Relaxed point defects in ScSbS3 (Pnma)

Each is one defect in a periodic cell, named by the atoms that it adds and removes. Nearby atoms may have rearranged, and its site needn't be the most stable one. Unless it was free, the lattice is the bulk crystal's, which may come from another functional.

Sb in place of one Sc atom (S36Sb13Sc11), relaxed in r2SCAN+rVV10:
60
Lattice="9.3797 -3.7492 0 0 -11.2476 0 0 0 -13.0624" pbc="T T T"
S 6.172 -10.304 -12.829
S 6.226 -6.553 -12.829
S 6.221 -2.841 -12.823
Sb 1.38 -10.313 -12.568
Sc 1.461 -6.548 -12.576
Sc 1.461 -2.837 -12.581
S 9.363 -12.16 -11.573
S 0.04 -4.693 -11.58
S 9.362 -4.725 -11.593
Sb 4.333 -12.209 -11.03
Sb 4.335 -8.409 -11.017
Sb 4.284 -4.692 -10.986
S 2.746 -6.565 -10.272
S 2.753 -2.806 -10.281
S 2.831 -10.309 -10.223
S 7.492 -14.063 -9.28
S 7.477 -10.315 -9.29
S 7.488 -6.551 -9.291
Sb 9.015 -12.186 -8.509
Sb 9.011 -8.436 -8.545
Sb 9.025 -4.688 -8.493
S 4.756 -12.181 -8.032
S 4.75 -8.432 -8.027
S 4.751 -4.688 -8.039
Sc 6.145 -10.302 -7.024
Sc 6.147 -6.565 -7.032
Sc 6.14 -2.808 -7.034
S 1.524 -10.309 -6.791
S 1.512 -6.56 -6.76
S 1.51 -2.809 -6.759
S 7.848 -12.188 -6.266
S 7.852 -8.437 -6.283
S 7.848 -4.686 -6.265
Sc 3.227 -12.193 -6.037
Sc 3.226 -8.431 -6.033
Sc 3.224 -4.687 -6.04
S 4.613 -10.31 -5.033
S 4.622 -6.559 -5.041
S 4.618 -2.814 -5.042
Sb 0.363 -10.304 -4.508
Sb 0.377 -6.555 -4.47
Sb 0.374 -2.816 -4.46
S 1.913 -8.44 -3.754
S 1.908 -0.927 -3.755
S 1.929 -4.688 -3.749
S 6.503 -12.177 -2.77
S 6.543 -8.445 -2.773
S 6.553 -4.703 -2.802
Sb 4.98 -10.295 -2.02
Sb 5.016 -6.567 -2.019
Sb 5.004 -2.824 -1.983
S 9.206 -14.035 -1.607
S 9.302 -10.315 -1.513
S 9.32 -6.578 -1.529
Sc 7.875 -4.7 -0.578
Sc 7.851 -12.167 -0.542
Sc 7.894 -8.435 -0.523
S 3.252 -12.325 -0.263
S 3.262 -8.291 -0.238
S 3.154 -4.693 -0.222
